Relaxed surfaces of InWNi6 (P-3m1)

Miller indices refer to the conventional cell with roughly a = 5.1 Å, c = 8.4 Å. A slab's termination, or an adsorbate's site, needn't be the most stable one. Unless it was free, the lattice is the bulk crystal's, which may come from another functional.

A (0001) slab (4 In, 24 Ni and 4 W atoms), relaxed in r2SCAN:
32
Lattice="5.1384 0 0 -2.5692 4.45 0 0 0 29.6221" pbc="T T F"
In 0 2.967 7.121
Ni 1.301 0.751 7.614
Ni 3.838 0.751 7.614
Ni 2.569 2.948 7.614
Ni 0 1.459 9.6
W 2.569 1.483 9.555
Ni -1.306 3.721 9.6
Ni 1.306 3.721 9.6
Ni 1.258 0.726 11.586
Ni 3.881 0.726 11.586
Ni 2.569 2.998 11.586
W 0 2.967 11.662
Ni 0 1.435 13.644
Ni -1.326 3.732 13.644
Ni 1.326 3.732 13.644
In 2.569 1.483 13.821
In 0 2.967 15.801
Ni 1.243 0.718 15.978
Ni 3.895 0.718 15.978
Ni 2.569 3.015 15.978
Ni 0 1.452 18.036
W 2.569 1.483 17.96
Ni -1.312 3.724 18.036
Ni 1.312 3.724 18.036
Ni 1.263 0.729 20.022
Ni 3.875 0.729 20.022
Ni 2.569 2.991 20.022
W 0 2.967 20.067
Ni 0 1.502 22.008
Ni -1.268 3.699 22.008
Ni 1.268 3.699 22.008
In 2.569 1.483 22.501

A (0001) slab with H added as an adsorbate (1 H, 12 In, 72 Ni and 12 W atoms), relaxed in r2SCAN with the first 48 atoms held:
97
Lattice="0 8.9 0 -7.7076 4.45 0 0 0 29.6221" pbc="T T F"
In -5.138 2.967 5.871
In 0 2.967 5.871
In -2.569 7.417 5.871
Ni -1.301 0.751 6.364
Ni -2.569 2.948 6.364
Ni -6.407 5.201 6.364
Ni -3.87 5.201 6.364
Ni -1.268 5.201 6.364
Ni -5.138 7.398 6.364
Ni 0 7.398 6.364
Ni -6.439 9.651 6.364
Ni -3.838 9.651 6.364
W -2.569 1.483 8.305
Ni 0 1.459 8.35
Ni -6.444 3.721 8.35
Ni -3.833 3.721 8.35
Ni -1.306 3.721 8.35
W -5.138 5.933 8.305
Ni -2.569 5.909 8.35
W 0 5.933 8.305
Ni -6.402 8.171 8.35
Ni -3.875 8.171 8.35
Ni -1.263 8.171 8.35
Ni -5.138 10.359 8.35
Ni -1.258 0.726 10.336
Ni -2.569 2.998 10.336
Ni -6.45 5.176 10.336
Ni -3.827 5.176 10.336
Ni -1.312 5.176 10.336
Ni -5.138 7.448 10.336
Ni 0 7.448 10.336
Ni -6.396 9.626 10.336
Ni -3.881 9.626 10.336
W -5.138 2.967 10.412
W 0 2.967 10.412
W -2.569 7.417 10.412
Ni 0 1.435 12.394
Ni -6.465 3.732 12.394
Ni -3.812 3.732 12.394
Ni -1.326 3.732 12.394
Ni -2.569 5.885 12.394
Ni -6.381 8.182 12.394
Ni -3.895 8.182 12.394
Ni -1.243 8.182 12.394
Ni -5.138 10.335 12.394
In -2.569 1.483 12.571
In -5.138 5.933 12.571
In 0 5.933 12.571
In -5.138 2.967 14.549
In 0 2.967 14.55
In -2.569 7.417 14.55
Ni -1.243 0.718 14.732
Ni -2.568 3.015 14.731
Ni -6.465 5.168 14.731
Ni -3.812 5.168 14.731
Ni -1.326 5.168 14.732
Ni -5.138 7.465 14.732
Ni -0.001 7.465 14.731
Ni -6.382 9.617 14.731
Ni -3.895 9.617 14.731
W -2.57 1.484 16.711
W -5.138 5.932 16.711
W -7.707 10.384 16.711
Ni -6.452 3.725 16.785
Ni -3.825 3.725 16.785
Ni -1.31 3.722 16.788
Ni -7.707 5.904 16.788
Ni -2.57 5.904 16.788
Ni -6.398 8.174 16.788
Ni -3.879 8.174 16.788
Ni -1.259 8.172 16.788
Ni -5.138 10.35 16.785
Ni -1.258 0.726 18.776
W -5.138 2.967 18.782
Ni -2.575 2.992 18.786
W 0 2.967 18.819
Ni -6.442 5.174 18.786
Ni -3.835 5.174 18.786
Ni -1.312 5.176 18.776
Ni -5.138 7.448 18.776
W -2.569 7.417 18.819
Ni -6.398 9.634 18.786
Ni -3.879 9.634 18.786
Ni -7.702 11.892 18.786
Ni -6.394 3.692 20.79
Ni -3.882 3.692 20.79
Ni -1.277 3.691 20.766
Ni -7.697 5.948 20.766
Ni -2.58 5.948 20.766
Ni -1.292 8.141 20.766
Ni -6.441 8.16 20.766
Ni -3.835 8.16 20.766
Ni -5.138 10.416 20.79
In -2.543 1.468 21.243
In -0.027 5.918 21.243
In -5.138 5.964 21.243
H -5.138 2.967 21.671

A (0001) slab with H added as an adsorbate (1 H, 12 In, 72 Ni and 12 W atoms), relaxed in r2SCAN with the first 48 atoms held:
97
Lattice="0 8.9 0 -7.7076 4.45 0 0 0 29.6221" pbc="T T F"
In -5.138 2.967 5.871
In 0 2.967 5.871
In -2.569 7.417 5.871
Ni -1.301 0.751 6.364
Ni -2.569 2.948 6.364
Ni -6.407 5.201 6.364
Ni -3.87 5.201 6.364
Ni -1.268 5.201 6.364
Ni -5.138 7.398 6.364
Ni 0 7.398 6.364
Ni -6.439 9.651 6.364
Ni -3.838 9.651 6.364
W -2.569 1.483 8.305
Ni 0 1.459 8.35
Ni -6.444 3.721 8.35
Ni -3.833 3.721 8.35
Ni -1.306 3.721 8.35
W -5.138 5.933 8.305
Ni -2.569 5.909 8.35
W 0 5.933 8.305
Ni -6.402 8.171 8.35
Ni -3.875 8.171 8.35
Ni -1.263 8.171 8.35
Ni -5.138 10.359 8.35
Ni -1.258 0.726 10.336
Ni -2.569 2.998 10.336
Ni -6.45 5.176 10.336
Ni -3.827 5.176 10.336
Ni -1.312 5.176 10.336
Ni -5.138 7.448 10.336
Ni 0 7.448 10.336
Ni -6.396 9.626 10.336
Ni -3.881 9.626 10.336
W -5.138 2.967 10.412
W 0 2.967 10.412
W -2.569 7.417 10.412
Ni 0 1.435 12.394
Ni -6.465 3.732 12.394
Ni -3.812 3.732 12.394
Ni -1.326 3.732 12.394
Ni -2.569 5.885 12.394
Ni -6.381 8.182 12.394
Ni -3.895 8.182 12.394
Ni -1.243 8.182 12.394
Ni -5.138 10.335 12.394
In -2.569 1.483 12.571
In -5.138 5.933 12.571
In 0 5.933 12.571
In -5.139 2.967 14.553
In 0 2.966 14.553
In -2.569 7.417 14.553
Ni -1.242 0.717 14.729
Ni -2.57 3.015 14.727
Ni -6.466 5.167 14.729
Ni -3.812 5.168 14.727
Ni -1.326 5.167 14.727
Ni -5.138 7.465 14.727
Ni 0 7.466 14.729
Ni -6.381 9.617 14.727
Ni -3.896 9.618 14.727
W -2.57 1.484 16.709
W -5.138 5.934 16.709
W 0 5.933 16.709
Ni 0 1.453 16.792
Ni -6.449 3.723 16.792
Ni -3.827 3.726 16.783
Ni -1.313 3.723 16.783
Ni -2.568 5.901 16.783
Ni -6.394 8.173 16.783
Ni -3.881 8.176 16.783
Ni -1.258 8.173 16.792
Ni -5.14 10.351 16.783
Ni -1.268 0.732 18.773
W -5.139 2.967 18.835
Ni -2.573 2.991 18.769
W 0 2.966 18.835
Ni -6.439 5.182 18.773
Ni -3.831 5.183 18.769
Ni -1.303 5.176 18.769
Ni -5.135 7.441 18.769
W -2.569 7.417 18.835
Ni 0 7.436 18.773
Ni -6.404 9.626 18.769
Ni -3.876 9.633 18.769
Ni 0 1.475 20.805
Ni -6.43 3.712 20.805
Ni -3.869 3.706 20.759
Ni -1.275 3.696 20.759
Ni -2.563 5.948 20.759
Ni -6.433 8.146 20.759
Ni -3.838 8.156 20.759
Ni -1.277 8.162 20.805
Ni -5.144 10.398 20.759
In -2.578 1.488 21.262
In -5.13 5.938 21.262
In 0 5.923 21.262
H 0 0 21.694

A (0001) slab with Cl added as an adsorbate (1 Cl, 12 In, 72 Ni and 12 W atoms), relaxed in r2SCAN with the first 48 atoms held:
97
Lattice="0 8.9 0 -7.7076 4.45 0 0 0 29.6221" pbc="T T F"
In -5.138 2.967 5.871
In 0 2.967 5.871
In -2.569 7.417 5.871
Ni -1.301 0.751 6.364
Ni -2.569 2.948 6.364
Ni -6.407 5.201 6.364
Ni -3.87 5.201 6.364
Ni -1.268 5.201 6.364
Ni -5.138 7.398 6.364
Ni 0 7.398 6.364
Ni -6.439 9.651 6.364
Ni -3.838 9.651 6.364
W -2.569 1.483 8.305
Ni 0 1.459 8.35
Ni -6.444 3.721 8.35
Ni -3.833 3.721 8.35
Ni -1.306 3.721 8.35
W -5.138 5.933 8.305
Ni -2.569 5.909 8.35
W 0 5.933 8.305
Ni -6.402 8.171 8.35
Ni -3.875 8.171 8.35
Ni -1.263 8.171 8.35
Ni -5.138 10.359 8.35
Ni -1.258 0.726 10.336
Ni -2.569 2.998 10.336
Ni -6.45 5.176 10.336
Ni -3.827 5.176 10.336
Ni -1.312 5.176 10.336
Ni -5.138 7.448 10.336
Ni 0 7.448 10.336
Ni -6.396 9.626 10.336
Ni -3.881 9.626 10.336
W -5.138 2.967 10.412
W 0 2.967 10.412
W -2.569 7.417 10.412
Ni 0 1.435 12.394
Ni -6.465 3.732 12.394
Ni -3.812 3.732 12.394
Ni -1.326 3.732 12.394
Ni -2.569 5.885 12.394
Ni -6.381 8.182 12.394
Ni -3.895 8.182 12.394
Ni -1.243 8.182 12.394
Ni -5.138 10.335 12.394
In -2.569 1.483 12.571
In -5.138 5.933 12.571
In 0 5.933 12.571
In -5.138 2.967 14.547
In 0 2.967 14.55
In -2.569 7.417 14.55
Ni -1.243 0.718 14.733
Ni -2.568 3.014 14.731
Ni -6.464 5.169 14.731
Ni -3.812 5.169 14.731
Ni -1.326 5.168 14.733
Ni -5.138 7.464 14.733
Ni -0.001 7.464 14.731
Ni -6.383 9.617 14.731
Ni -3.894 9.617 14.731
W -2.569 1.483 16.712
W -5.138 5.933 16.712
W 0 5.933 16.712
Ni -6.451 3.724 16.783
Ni -3.826 3.724 16.783
Ni -1.31 3.719 16.791
Ni -7.704 5.906 16.791
Ni -2.573 5.906 16.791
Ni -6.401 8.175 16.791
Ni -3.876 8.175 16.791
Ni -1.259 8.169 16.791
Ni -5.138 10.351 16.783
Ni -1.253 0.724 18.767
W -5.138 2.967 18.777
Ni -2.583 2.997 18.792
W 0 2.967 18.827
Ni -6.443 5.164 18.792
Ni -3.834 5.164 18.792
Ni -1.316 5.174 18.767
W -2.569 7.417 18.827
Ni -5.138 7.453 18.767
Ni -6.389 9.639 18.792
Ni -3.887 9.639 18.792
Ni -7.694 11.897 18.792
Ni -6.401 3.695 20.81
Ni -3.876 3.695 20.81
Ni -1.28 3.679 20.767
Ni -7.685 5.952 20.767
Ni -2.592 5.952 20.767
Ni -1.289 8.129 20.767
Ni -6.45 8.169 20.767
Ni -3.826 8.169 20.767
Ni -5.138 10.409 20.81
In -2.513 1.451 21.169
In -0.056 5.901 21.169
In -5.138 5.998 21.169
Cl -5.138 2.967 22.626

A (0001) slab with Cl added as an adsorbate (1 Cl, 12 In, 72 Ni and 12 W atoms), relaxed in r2SCAN with the first 48 atoms held:
97
Lattice="0 8.9 0 -7.7076 4.45 0 0 0 29.6221" pbc="T T F"
In -5.138 2.967 5.871
In 0 2.967 5.871
In -2.569 7.417 5.871
Ni -1.301 0.751 6.364
Ni -2.569 2.948 6.364
Ni -6.407 5.201 6.364
Ni -3.87 5.201 6.364
Ni -1.268 5.201 6.364
Ni -5.138 7.398 6.364
Ni 0 7.398 6.364
Ni -6.439 9.651 6.364
Ni -3.838 9.651 6.364
W -2.569 1.483 8.305
Ni 0 1.459 8.35
Ni -6.444 3.721 8.35
Ni -3.833 3.721 8.35
Ni -1.306 3.721 8.35
W -5.138 5.933 8.305
Ni -2.569 5.909 8.35
W 0 5.933 8.305
Ni -6.402 8.171 8.35
Ni -3.875 8.171 8.35
Ni -1.263 8.171 8.35
Ni -5.138 10.359 8.35
Ni -1.258 0.726 10.336
Ni -2.569 2.998 10.336
Ni -6.45 5.176 10.336
Ni -3.827 5.176 10.336
Ni -1.312 5.176 10.336
Ni -5.138 7.448 10.336
Ni 0 7.448 10.336
Ni -6.396 9.626 10.336
Ni -3.881 9.626 10.336
W -5.138 2.967 10.412
W 0 2.967 10.412
W -2.569 7.417 10.412
Ni 0 1.435 12.394
Ni -6.465 3.732 12.394
Ni -3.812 3.732 12.394
Ni -1.326 3.732 12.394
Ni -2.569 5.885 12.394
Ni -6.381 8.182 12.394
Ni -3.895 8.182 12.394
Ni -1.243 8.182 12.394
Ni -5.138 10.335 12.394
In -2.569 1.483 12.571
In -5.138 5.933 12.571
In 0 5.933 12.571
In -5.14 2.968 14.554
In 0 2.965 14.554
In -2.567 7.418 14.554
Ni -1.24 0.716 14.727
Ni -2.57 3.015 14.722
Ni -6.467 5.166 14.727
Ni -3.811 5.168 14.722
Ni -1.326 5.167 14.722
Ni -5.138 7.465 14.722
Ni 0 7.468 14.727
Ni -6.381 9.617 14.722
Ni -3.896 9.618 14.722
W -2.569 1.483 16.706
W -5.138 5.933 16.706
W 0 5.933 16.706
Ni 0 1.451 16.794
Ni -6.451 3.725 16.794
Ni -3.827 3.725 16.774
Ni -1.312 3.723 16.774
Ni -2.568 5.902 16.774
Ni -6.396 8.173 16.774
Ni -3.88 8.175 16.774
Ni -1.256 8.175 16.794
Ni -5.139 10.352 16.774
Ni -2.576 2.993 18.75
Ni -3.827 5.184 18.75
Ni -1.304 5.173 18.75
Ni -5.132 7.443 18.75
Ni -6.403 9.623 18.75
Ni -3.88 9.634 18.75
Ni -1.26 0.727 18.777
W -5.144 2.97 18.844
W 0 2.96 18.844
Ni -6.448 5.177 18.777
W -2.563 7.42 18.844
Ni 0 7.445 18.777
Ni 0 1.507 20.791
Ni -6.403 3.697 20.791
Ni -3.858 3.72 20.752
Ni -1.293 3.699 20.752
Ni -2.557 5.931 20.752
Ni -6.415 8.149 20.752
Ni -1.305 8.147 20.791
Ni -3.85 8.17 20.752
Ni -5.151 10.381 20.752
In -2.607 1.505 21.198
In 0 5.89 21.198
In -5.101 5.955 21.198
Cl 0 0 22.7
